Relaxed structures: P4132 Nb3Al2C(100) on Fm-3m TaN(100)

1 cell of Nb3Al2C(100) on 5 of TaN(100), with [001] along [01-3]; the film is strained by −2.0% and −2.0% in the plane and +1.6% along its normal. The learned potential PET-MAD placed the film on the substrate, for up to three pairs of terminations. DFT then relaxed up to 6 Å on each side of the interface, with the rest of the substrate held and the rest of the film rigid, and the same atoms of each slab alone.

The interface (14 Al, 7 C, 30 N, 21 Nb and 30 Ta atoms), relaxed in r2SCAN+rVV10:
102
Lattice="3.1032 6.2063 0 -6.2063 3.1032 0 0 0 38.4" pbc="T T F"
N -3.381 3.003 6.741
N -0.277 3.003 6.741
N -3.381 6.106 6.741
N -0.277 6.106 6.741
N 2.826 6.106 6.741
Ta -1.831 1.448 7.102
Ta -4.934 4.551 7.102
Ta -1.831 4.551 7.102
Ta 1.272 4.551 7.102
Ta -1.831 7.654 7.102
Ta -3.341 3.025 9.028
Ta -0.238 3.025 9.028
Ta -3.341 6.128 9.028
Ta -0.238 6.128 9.028
Ta 2.865 6.128 9.028
N -1.789 1.476 9.279
N -4.892 4.58 9.279
N -1.789 4.58 9.279
N 1.314 4.58 9.279
N -1.789 7.683 9.279
N -3.404 3.011 11.282
N -0.301 3.011 11.282
N -3.404 6.114 11.282
N -0.301 6.114 11.282
N 2.802 6.114 11.282
Ta -1.844 1.462 11.494
Ta -4.947 4.565 11.494
Ta -1.844 4.565 11.494
Ta 1.259 4.565 11.494
Ta -1.844 7.668 11.494
Ta -3.246 3.025 13.53
Ta -0.196 2.997 13.491
Ta -3.259 6.132 13.487
Ta -0.127 6.167 13.487
Ta 2.896 6.166 13.477
N -4.815 4.585 13.82
N -1.698 4.597 13.818
N 1.371 4.552 13.8
N -1.733 7.712 13.786
N -1.718 1.484 13.938
N 2.936 6.078 15.746
N -0.114 6.208 15.737
N -3.289 3.035 15.792
N -0.168 3.073 15.826
N -3.347 6.135 15.768
Ta -4.917 4.517 16.035
Ta -1.715 4.726 16.013
Ta 1.337 4.664 16.014
Ta -1.721 7.568 15.967
Ta -1.657 1.495 16.134
N -1.855 4.415 18.035
N -1.695 7.844 18.022
Ta -0.279 2.959 18.122
N 1.434 4.474 18.067
N -4.636 4.669 18.061
Ta -0.333 6.122 18.089
Ta 2.935 6.18 18.091
N -1.953 1.498 18.301
Ta -3.292 3.088 18.83
Ta -3.06 6.107 18.774
Al 1.064 4.492 20.109
Nb -5.245 4.714 20.174
Nb -1.757 1.085 20.44
C -3.051 4.814 20.41
Al -2.728 8.296 20.859
Nb -1.206 5.877 21.092
Nb -3.247 3.15 21.729
Al -0.418 3.212 21.929
Nb -3.818 5.969 22.278
C 0.114 7.23 22.255
Al 0.353 0.845 22.769
Nb 1.14 5.4 22.895
Nb -1.684 7.486 23.512
Al -1.614 4.629 23.707
Nb -1.995 1.813 24.12
C -3.773 7.203 24.111
Al -3.948 3.846 24.52
Nb 0.598 3.085 24.691
Nb 2.693 5.914 25.337
Al -0.175 5.835 25.512
C -0.707 1.785 25.914
Nb -2.978 6.202 25.911
Al -0.956 8.178 26.316
Nb -1.722 3.631 26.484
Nb -5.096 4.624 27.109
Al 1.031 4.403 27.304
Nb -1.712 1 27.732
C -2.995 4.898 27.694
Al -2.836 8.285 28.118
Nb -1.167 5.957 28.29
Nb -3.281 3.096 28.904
Al -0.409 3.198 29.085
Nb -3.818 5.903 29.433
C 0.034 7.215 29.566
Al 0.368 0.841 29.917
Nb 1.156 5.394 30.077
Nb -1.856 7.494 30.74
Al -1.5 4.635 30.977
Nb -1.939 1.88 31.067
C -3.848 7.138 31.261
Al -3.92 3.769 31.683
Nb 0.747 3.037 31.757

The strained slab of P4132 Nb3Al2C(100) alone (14 Al, 7 C and 21 Nb atoms), relaxed in r2SCAN+rVV10:
42
Lattice="3.1032 6.2063 0 -6.2063 3.1032 0 0 0 25.6" pbc="T T F"
Nb -5.088 4.769 6.928
Al 0.994 4.489 6.998
C -3.192 4.987 7.407
Nb -1.69 0.971 7.648
Al -2.746 8.341 7.725
Nb -1.352 5.795 7.981
Nb -3.279 3.136 8.573
Al -0.447 3.201 8.775
C -0.016 7.215 9.128
Nb -3.89 5.949 9.256
Al 0.335 0.844 9.609
Nb 1.078 5.402 9.797
Nb -1.723 7.477 10.388
Al -1.653 4.617 10.584
Nb -2.029 1.814 10.969
C -3.815 7.251 11.014
Al -3.997 3.843 11.388
Nb 0.548 3.085 11.584
Nb 2.655 5.923 12.253
Al -0.229 5.844 12.397
C -0.761 1.794 12.8
Nb -3.032 6.211 12.796
Al -1.011 8.187 13.201
Nb -1.776 3.64 13.369
Nb -5.151 4.634 13.994
Al 0.976 4.412 14.189
Nb -1.767 1.01 14.617
C -3.049 4.908 14.579
Al -2.89 8.294 15.003
Nb -1.222 5.967 15.175
Nb -3.335 3.106 15.789
Al -0.463 3.207 15.97
Nb -3.872 5.912 16.318
C -0.021 7.225 16.451
Al 0.314 0.85 16.802
Nb 1.102 5.404 16.962
Nb -1.91 7.503 17.625
Al -1.554 4.644 17.862
Nb -1.993 1.889 17.952
C -3.902 7.147 18.146
Nb 0.693 3.046 18.642
Al -3.974 3.778 18.568

The interface (14 Al, 7 C, 30 N, 21 Nb and 30 Ta atoms), relaxed in r2SCAN+rVV10:
102
Lattice="3.1032 6.2063 0 -6.2063 3.1032 0 0 0 38.4" pbc="T T F"
N -3.381 3.003 6.643
N -0.277 3.003 6.643
N -3.381 6.106 6.643
N -0.277 6.106 6.643
N 2.826 6.106 6.643
Ta -1.831 1.448 7.004
Ta -4.934 4.551 7.004
Ta -1.831 4.551 7.004
Ta 1.272 4.551 7.004
Ta -1.831 7.654 7.004
Ta -3.341 3.025 8.93
Ta -0.238 3.025 8.93
Ta -3.341 6.128 8.93
Ta -0.238 6.128 8.93
Ta 2.865 6.128 8.93
N -1.789 1.476 9.181
N -4.892 4.58 9.181
N -1.789 4.58 9.181
N 1.314 4.58 9.181
N -1.789 7.683 9.181
N -3.404 3.011 11.184
N -0.301 3.011 11.184
N -3.404 6.114 11.184
N -0.301 6.114 11.184
N 2.802 6.114 11.184
Ta -1.844 1.462 11.396
Ta -4.947 4.565 11.396
Ta -1.844 4.565 11.396
Ta 1.259 4.565 11.396
Ta -1.844 7.668 11.396
Ta -3.192 3.066 13.397
Ta -0.403 3.075 13.399
Ta 2.853 5.979 13.411
Ta -0.276 6.177 13.423
Ta -3.378 6.314 13.404
N -1.723 1.349 13.57
N -4.934 4.602 13.552
N -1.859 4.765 13.639
N -1.655 7.769 13.613
N 1.129 4.582 13.668
N -3.541 3.01 15.585
N -3.335 6.006 15.622
Ta -1.865 1.66 15.678
N -0.158 3.087 15.712
N -0.275 6.174 15.65
N 2.809 6.247 15.689
Ta -1.836 4.467 15.796
Ta -4.91 4.585 15.773
Ta 1.469 4.589 15.822
Ta -1.979 7.67 15.763
N -1.789 1.398 17.678
Ta -3.194 3.043 17.815
N -4.935 4.549 17.838
N 1.237 4.66 17.907
N -1.664 4.777 17.9
Ta -3.305 6.256 17.88
N -1.748 7.738 17.851
Ta -0.347 3.016 18.04
Ta -0.194 6.266 18.388
Ta 2.732 6.215 18.488
C 1.205 6.44 19.949
Nb -4.578 4.547 19.96
Al -1.754 4.553 20.024
Nb 1.158 4.307 20.185
Nb -0.964 1.899 20.787
Al -2.384 8.419 20.932
Nb -0.295 6.545 21.493
C 0.925 2.683 21.554
Al -3.161 3.174 21.945
Nb -3.172 6.047 22.025
Nb -0.373 3.971 22.741
Al 1.999 5.585 22.853
Nb -5.336 4.46 23.254
C -1.386 5.8 23.29
Al -1.92 1.734 23.671
Nb -1.684 7.866 23.857
Nb -2.689 4.488 24.51
Al 1.858 3.721 24.669
C -4.538 3.468 25.082
Nb -0.115 5.758 25.076
Al -0.485 2.943 25.486
Nb 2.691 6.285 25.656
Nb -3.232 2.187 26.31
Al -2.467 6.736 26.465
Nb -4.495 4.751 26.872
C 0.88 6.552 26.887
Al -1.691 4.386 27.286
Nb 1.173 4.466 27.439
Nb -0.933 1.645 28.094
Al -2.381 8.612 28.281
C 0.913 2.675 28.665
Nb -0.41 6.594 28.688
Al -3.135 3.174 29.109
Nb -3.19 6.056 29.188
Nb -0.38 4.009 29.879
Al 1.949 5.613 30.133
Nb -5.317 4.442 30.319
C -1.385 5.806 30.557
Al -1.882 1.867 30.966
Nb -1.692 7.81 31.005
Nb -2.735 4.523 31.547
Al -4.385 6.671 31.766

The strained slab of P4132 Nb3Al2C(100) alone (14 Al, 7 C and 21 Nb atoms), relaxed in r2SCAN+rVV10:
42
Lattice="3.1032 6.2063 0 -6.2063 3.1032 0 0 0 25.6" pbc="T T F"
Nb -4.459 4.618 6.929
C 0.922 6.462 6.882
Al -1.644 4.524 7.077
Nb 1.183 4.492 7.172
Nb -0.93 1.647 7.673
Al -2.367 8.57 8.003
C 0.937 2.688 8.379
Nb -0.337 6.629 8.563
Al -3.089 3.225 8.886
Nb -3.148 6.094 9.008
Nb -0.294 3.995 9.604
Al 2.024 5.642 9.831
Nb -5.289 4.516 10.219
C -1.369 5.81 10.275
Al -1.871 1.79 10.633
Nb -1.651 7.927 10.843
Nb -2.636 4.538 11.477
Al -4.303 6.87 11.622
C -4.489 3.525 12.044
Nb -0.059 5.813 12.035
Al -0.441 2.998 12.45
Nb 2.734 6.339 12.619
Nb -3.189 2.241 13.273
Al -2.424 6.791 13.429
Nb -4.452 4.805 13.835
C 0.924 6.606 13.851
Al -1.647 4.441 14.249
Nb 1.216 4.521 14.403
Nb -0.889 1.699 15.058
Al -2.337 8.667 15.245
C 0.956 2.729 15.629
Nb -0.367 6.649 15.652
Al -3.092 3.228 16.073
Nb -3.146 6.111 16.152
Nb -0.337 4.063 16.843
Al 1.992 5.667 17.096
Nb -5.274 4.496 17.283
C -1.341 5.861 17.521
Al -1.838 1.921 17.929
Nb -1.648 7.864 17.969
Nb -2.692 4.577 18.51
Al -4.342 6.725 18.73

The interface (14 Al, 7 C, 30 N, 21 Nb and 30 Ta atoms), relaxed in r2SCAN+rVV10:
102
Lattice="3.1032 6.2063 0 -6.2063 3.1032 0 0 0 38.4" pbc="T T F"
N -3.381 3.003 6.714
N -0.277 3.003 6.714
N -3.381 6.106 6.714
N -0.277 6.106 6.714
N 2.826 6.106 6.714
Ta -1.831 1.448 7.075
Ta -4.934 4.551 7.075
Ta -1.831 4.551 7.075
Ta 1.272 4.551 7.075
Ta -1.831 7.654 7.075
Ta -3.341 3.025 9.001
Ta -0.238 3.025 9.001
Ta -3.341 6.128 9.001
Ta -0.238 6.128 9.001
Ta 2.865 6.128 9.001
N -1.789 1.476 9.252
N -4.892 4.58 9.252
N -1.789 4.58 9.252
N 1.314 4.58 9.252
N -1.789 7.683 9.252
N -3.404 3.011 11.255
N -0.301 3.011 11.255
N -3.404 6.114 11.255
N -0.301 6.114 11.255
N 2.802 6.114 11.255
Ta -1.844 1.462 11.467
Ta -4.947 4.565 11.467
Ta -1.844 4.565 11.467
Ta 1.259 4.565 11.467
Ta -1.844 7.668 11.467
Ta -0.287 2.973 13.448
Ta -3.328 3.165 13.482
Ta -3.364 5.94 13.466
Ta -0.106 6.12 13.487
Ta 2.665 6.1 13.464
N -1.832 7.662 13.584
N 1.316 4.386 13.705
N -5.06 4.47 13.679
N -1.653 4.611 13.72
N -1.863 1.581 13.783
N -3.394 2.871 15.662
N -0.242 2.99 15.743
N -0.367 6.115 15.701
N 2.941 6.136 15.707
N -3.453 6.193 15.717
Ta -4.793 4.579 15.82
Ta 1.249 4.791 15.82
Ta -1.845 7.559 15.764
Ta -1.904 4.522 15.891
Ta -1.812 1.379 15.983
Ta -3.306 3.082 17.852
N 1.334 4.442 17.883
N -4.992 4.544 17.894
Ta -3.236 5.979 17.943
N -1.771 7.651 17.869
Ta -0.327 3.096 17.994
Ta 2.674 6.149 17.997
N -1.627 4.708 18.07
N -1.899 1.523 18.229
Ta 0.045 5.96 18.729
Al -1.805 7.806 19.84
Nb -4.808 4.35 20.001
Nb -2.025 2.157 20.414
Al 0.379 3.84 20.666
C -2.997 3.984 21.122
Nb 2.294 5.863 21.131
Al -0.461 6.197 21.487
Nb -3.264 6.098 21.608
Nb -4.326 2.698 22.395
Al 0.211 1.982 22.469
Nb -1.761 3.965 22.897
C -3.077 7.938 22.893
Al -2.118 1.181 23.294
Nb 1.06 4.514 23.456
Nb -1.781 6.623 24.108
Al -4.116 4.975 24.277
C -0.749 4.794 24.69
Nb -3.033 9.194 24.709
Al -3.321 2.631 25.098
Nb -0.46 2.702 25.257
Nb 0.534 6.087 25.923
Al -4.011 6.851 26.095
C -0.726 0.892 26.497
Nb -2.035 4.829 26.494
Al -1.671 7.635 26.896
Nb -4.856 4.297 27.053
Nb -2.026 2.183 27.685
Al 0.329 3.862 27.877
C -3.075 4.038 28.255
Nb 2.324 5.823 28.31
Al -0.446 6.208 28.693
Nb -3.304 6.145 28.9
Nb -4.332 2.736 29.508
Al 0.229 1.988 29.639
Nb -1.728 4.019 29.949
C -3.086 7.91 30.135
Al -2.189 1.262 30.516
Nb 1.011 4.548 30.835
Nb -1.833 6.596 31.357
Al -4.026 4.851 31.461
Nb -0.037 0.025 31.604
C -0.857 4.857 31.668

The strained slab of P4132 Nb3Al2C(100) alone (14 Al, 7 C and 21 Nb atoms), relaxed in r2SCAN+rVV10:
42
Lattice="3.1032 6.2063 0 -6.2063 3.1032 0 0 0 25.6" pbc="T T F"
Al -1.802 7.652 6.839
Nb -4.921 4.11 7.082
Nb -2.087 2.12 7.601
Al 0.368 3.661 7.689
C -3.049 3.908 8.063
Nb 2.309 5.78 8.296
Al -0.495 6.082 8.509
Nb -3.345 5.953 8.725
Al 0.185 1.884 9.531
Nb -4.345 2.644 9.459
Nb -1.787 3.878 9.914
C -3.075 7.815 9.942
Al -2.156 1.083 10.356
Nb 1.033 4.41 10.516
Nb -1.805 6.534 11.186
Al -4.14 4.883 11.344
C -0.782 4.697 11.738
Nb -3.072 9.106 11.757
Al -3.352 2.543 12.168
Nb -0.495 2.614 12.313
Nb 0.505 5.999 12.985
Al -4.04 6.763 13.156
C -0.755 0.804 13.559
Nb -2.064 4.741 13.556
Al -1.7 7.547 13.957
Nb -4.885 4.209 14.115
Nb -2.055 2.095 14.747
Al 0.3 3.774 14.939
C -3.104 3.95 15.317
Nb 2.295 5.735 15.372
Al -0.475 6.12 15.755
Nb -3.333 6.057 15.962
Nb -4.361 2.648 16.57
Al 0.2 1.9 16.701
Nb -1.757 3.931 17.011
C -3.115 7.822 17.197
Al -2.218 1.174 17.578
Nb 0.982 4.46 17.897
Nb -1.862 6.508 18.419
Al -4.055 4.763 18.523
C -0.886 4.769 18.73
Nb 3.037 6.143 18.666
